Relaxed structures from a DFT study of these cases:
- Ir (Fm-3m)
- pseudomorphic Ir on monolayer MoS2

They can include metastable forms and reference structures, such as a clean host or a free molecule. Learned potentials proposed many of the starting structures, and made any amorphous part.

Whole layers (IrMoS2), relaxed in r2SCAN+rVV10:
4
Lattice="3.1724 0 0 1.5862 2.7474 0 0 0 25.1" pbc="T T F"
S 1.586 0.916 1.948
Mo 0 0 3.478
S 1.586 0.916 5.125
Ir 3.172 1.832 6.706

Whole layers (IrMoS2, net moment 0.5 μB), relaxed in r2SCAN+rVV10:
4
Lattice="3.1724 0 0 1.5862 2.7474 0 0 0 25.1" pbc="T T F"
S 1.586 0.916 2.061
Mo 0 0 3.614
S 1.586 0.916 5.169
Ir 1.586 0.916 7.293

Whole layers (IrMoS2, net moment 0.2 μB), relaxed in r2SCAN+rVV10:
4
Lattice="3.1724 0 0 1.5862 2.7474 0 0 0 25.1" pbc="T T F"
S 1.388 0.801 2.097
Mo 4.56 2.633 3.65
S 1.388 0.801 5.24
Ir 4.56 2.633 6.53

Whole layers (IrMoS2, net moment 0.4 μB), relaxed in PBEsol:
4
Lattice="3.1408 0 0 1.5704 2.72 0 0 0 24.85" pbc="T T F"
S 1.57 0.907 2.017
Mo 0 0 3.575
S 1.57 0.907 5.133
Ir 1.57 0.907 7.25

Whole layers (IrMoS2, net moment 0.5 μB), relaxed in rev-vdW-DF2:
4
Lattice="3.1701 0 0 1.585 2.7454 0 0 0 25.0817" pbc="T T F"
S 1.585 0.915 2.039
Mo 0 0 3.607
S 1.585 0.915 5.176
Ir 1.585 0.915 7.316

Whole layers (Ir2MoS2, net moment 1.8 μB), relaxed in r2SCAN+rVV10:
5
Lattice="3.1724 0 0 1.5862 2.7474 0 0 0 25.1" pbc="T T F"
S 1.586 0.916 2.009
Mo 0 0 3.559
S 1.586 0.916 5.136
Ir 1.586 0.916 7.431
Ir 3.172 1.832 9.216

Whole layers (Ir2MoS2, net moment 1.9 μB), relaxed in r2SCAN+rVV10:
5
Lattice="3.1724 0 0 1.5862 2.7474 0 0 0 25.1" pbc="T T F"
S 1.428 0.824 2.048
Mo 4.6 2.656 3.602
S 1.428 0.824 5.177
Ir 1.427 0.824 7.475
Ir 4.6 2.656 9.268

Whole layers (Ir2MoS2, net moment 1.4 μB), relaxed in r2SCAN+rVV10:
5
Lattice="3.1724 0 0 1.5862 2.7474 0 0 0 25.1" pbc="T T F"
S 1.586 0.916 2.002
Mo 0 0 3.572
S 1.586 0.916 5.147
Ir 0 0 6.48
Ir 1.586 0.916 8.441

Whole layers (Ir2MoS2, net moment 1 μB), relaxed in r2SCAN+rVV10:
5
Lattice="3.1724 0 0 1.5862 2.7474 0 0 0 25.1" pbc="T T F"
S 1.428 0.824 2.064
Mo 4.6 2.656 3.626
S 1.428 0.824 5.211
Ir 4.6 2.656 6.512
Ir 3.013 1.74 8.449

Whole layers (Ir2MoS2, net moment 1.6 μB), relaxed in r2SCAN+rVV10:
5
Lattice="3.1724 0 0 1.5862 2.7474 0 0 0 25.1" pbc="T T F"
S 1.586 0.916 1.795
Mo 0 0 3.335
S 1.586 0.916 4.966
Ir 3.172 1.832 7.011
Ir 0 0 8.776

Whole layers (Ir2MoS2, net moment 1.9 μB), relaxed in r2SCAN+rVV10:
5
Lattice="3.1724 0 0 1.5862 2.7474 0 0 0 25.1" pbc="T T F"
S 1.586 0.916 1.743
Mo 0 0 3.285
S 1.586 0.916 4.906
Ir 3.172 1.832 7.1
Ir 1.586 0.916 8.848

Whole layers (Ir2MoS2, net moment 2.2 μB), relaxed in r2SCAN+rVV10:
5
Lattice="3.1724 0 0 1.5862 2.7474 0 0 0 25.1" pbc="T T F"
S 1.495 0.861 1.872
Mo 4.666 2.692 3.414
S 1.45 0.835 5.04
Ir 3.711 2.146 6.988
Ir 0.574 0.335 8.789

Whole layers (Ir2MoS2, net moment 0.8 μB), relaxed in PBEsol:
5
Lattice="3.1408 0 0 1.5704 2.72 0 0 0 24.85" pbc="T T F"
S 1.57 0.907 1.959
Mo 0 0 3.514
S 1.57 0.907 5.092
Ir 1.57 0.907 7.358
Ir 3.141 1.813 9.191

Whole layers (Ir2MoS2, net moment 0.9 μB), relaxed in rev-vdW-DF2:
5
Lattice="3.1701 0 0 1.585 2.7454 0 0 0 25.0817" pbc="T T F"
S 1.585 0.915 1.981
Mo 0 0 3.545
S 1.585 0.915 5.133
Ir 1.585 0.915 7.431
Ir 3.17 1.83 9.267

Whole layers (Ir3MoS2, net moment 2.8 μB), relaxed in r2SCAN+rVV10:
6
Lattice="3.1724 0 0 1.5862 2.7474 0 0 0 25.1" pbc="T T F"
S 1.586 0.916 2.001
Mo 0 0 3.554
S 1.586 0.916 5.126
Ir 1.586 0.916 7.422
Ir 0 0 9.303
Ir 3.172 1.832 11.087

Whole layers (Ir3MoS2, net moment 2.8 μB), relaxed in r2SCAN+rVV10:
6
Lattice="3.1724 0 0 1.5862 2.7474 0 0 0 25.1" pbc="T T F"
S 1.719 0.992 2.033
Mo 0.133 0.077 3.586
S 1.719 0.992 5.164
Ir 1.718 0.992 7.455
Ir 0.131 0.076 9.329
Ir 1.718 0.992 11.146

Whole layers (Ir3MoS2, net moment 2.2 μB), relaxed in r2SCAN+rVV10:
6
Lattice="3.1724 0 0 1.5862 2.7474 0 0 0 25.1" pbc="T T F"
S 1.586 0.916 1.981
Mo 0 0 3.542
S 1.586 0.916 5.115
Ir 0 0 6.423
Ir 3.172 1.832 8.551
Ir 1.586 0.916 10.356

Whole layers (Ir3MoS2, net moment 2.3 μB), relaxed in r2SCAN+rVV10:
6
Lattice="3.1724 0 0 1.5862 2.7474 0 0 0 25.1" pbc="T T F"
S 1.716 0.991 1.939
Mo 0.13 0.075 3.486
S 1.717 0.991 5.09
Ir 0.135 0.078 6.701
Ir 3.307 1.909 8.581
Ir 0.133 0.077 10.389

Whole layers (Ir3MoS2, net moment 2.7 μB), relaxed in r2SCAN+rVV10:
6
Lattice="3.1724 0 0 1.5862 2.7474 0 0 0 25.1" pbc="T T F"
S 1.814 0.132 1.728
Mo 1.814 1.964 3.279
S 1.814 0.132 4.851
Ir 1.814 0.132 7.136
Ir 3.401 1.048 9.015
Ir 1.814 1.964 10.803

Whole layers (Ir3MoS2, net moment 2.6 μB), relaxed in r2SCAN+rVV10:
6
Lattice="3.1724 0 0 1.5862 2.7474 0 0 0 25.1" pbc="T T F"
S 1.586 0.916 1.718
Mo 0 0 3.267
S 1.586 0.916 4.867
Ir 3.172 1.832 7.132
Ir 0 0 8.912
Ir 1.586 0.916 10.683

Whole layers (Ir3MoS2, net moment 2.1 μB), relaxed in r2SCAN+rVV10:
6
Lattice="3.1724 0 0 1.5862 2.7474 0 0 0 25.1" pbc="T T F"
S 1.586 0.916 1.811
Mo 0 0 3.352
S 1.586 0.916 4.974
Ir 3.172 1.832 7.01
Ir 0 0 8.807
Ir 3.172 1.832 10.624

Whole layers (Ir3MoS2, net moment 2.7 μB), relaxed in r2SCAN+rVV10:
6
Lattice="3.1724 0 0 1.5862 2.7474 0 0 0 25.1" pbc="T T F"
S 2.248 1.298 1.729
Mo 0.662 0.382 3.28
S 2.248 1.298 4.854
Ir 2.246 1.297 7.13
Ir 3.832 2.213 8.998
Ir 2.246 1.297 10.808

Whole layers (Ir3MoS2, net moment 2.3 μB), relaxed in r2SCAN+rVV10:
6
Lattice="3.1724 0 0 1.5862 2.7474 0 0 0 25.1" pbc="T T F"
S 1.586 0.916 1.796
Mo 0 0 3.336
S 1.586 0.916 4.966
Ir 3.172 1.832 7.045
Ir 1.586 0.916 8.849
Ir 3.172 1.832 10.659

Whole layers (Ir3MoS2, net moment 2.6 μB), relaxed in r2SCAN+rVV10:
6
Lattice="3.1724 0 0 1.5862 2.7474 0 0 0 25.1" pbc="T T F"
S 1.586 0.916 1.742
Mo 0 0 3.288
S 1.586 0.916 4.898
Ir 3.172 1.832 7.119
Ir 1.586 0.916 8.915
Ir 0 0 10.69

Whole layers (Ir3MoS2, net moment 2.1 μB), relaxed in r2SCAN+rVV10:
6
Lattice="3.1724 0 0 1.5862 2.7474 0 0 0 25.1" pbc="T T F"
S 1.248 0.721 1.912
Mo 4.419 2.551 3.455
S 1.205 0.696 5.07
Ir 3.78 2.182 6.995
Ir 2.203 1.272 8.814
Ir 3.799 2.194 10.626

Whole layers (Ir3MoS2, net moment 2 μB), relaxed in r2SCAN+rVV10:
6
Lattice="3.1724 0 0 1.5862 2.7474 0 0 0 25.1" pbc="T T F"
S 1.586 0.916 1.978
Mo 0 0 3.544
S 1.586 0.916 5.112
Ir 0 0 6.46
Ir 1.586 0.916 8.555
Ir 3.172 1.832 10.354

Whole layers (Ir3MoS2, net moment 2.2 μB), relaxed in r2SCAN+rVV10:
6
Lattice="3.1724 0 0 1.5862 2.7474 0 0 0 25.1" pbc="T T F"
S 1.452 0.838 2.019
Mo 4.624 2.67 3.583
S 1.453 0.839 5.165
Ir 4.626 2.671 6.548
Ir 1.456 0.841 8.56
Ir 4.63 2.673 10.348

Whole layers (Ir3MoS2, net moment 1.8 μB), relaxed in PBEsol:
6
Lattice="3.1408 0 0 1.5704 2.72 0 0 0 24.85" pbc="T T F"
S 1.57 0.907 1.953
Mo 3.141 0.001 3.508
S 1.57 0.907 5.085
Ir 1.57 0.906 7.34
Ir 3.141 1.813 9.225
Ir 1.57 0.906 11.047

Whole layers (Ir3MoS2, net moment 1.9 μB), relaxed in rev-vdW-DF2:
6
Lattice="3.1701 0 0 1.585 2.7454 0 0 0 25.0817" pbc="T T F"
S 1.585 0.915 1.978
Mo 0 0 3.542
S 1.585 0.915 5.128
Ir 1.585 0.915 7.415
Ir 3.17 1.83 9.303
Ir 1.585 0.915 11.132
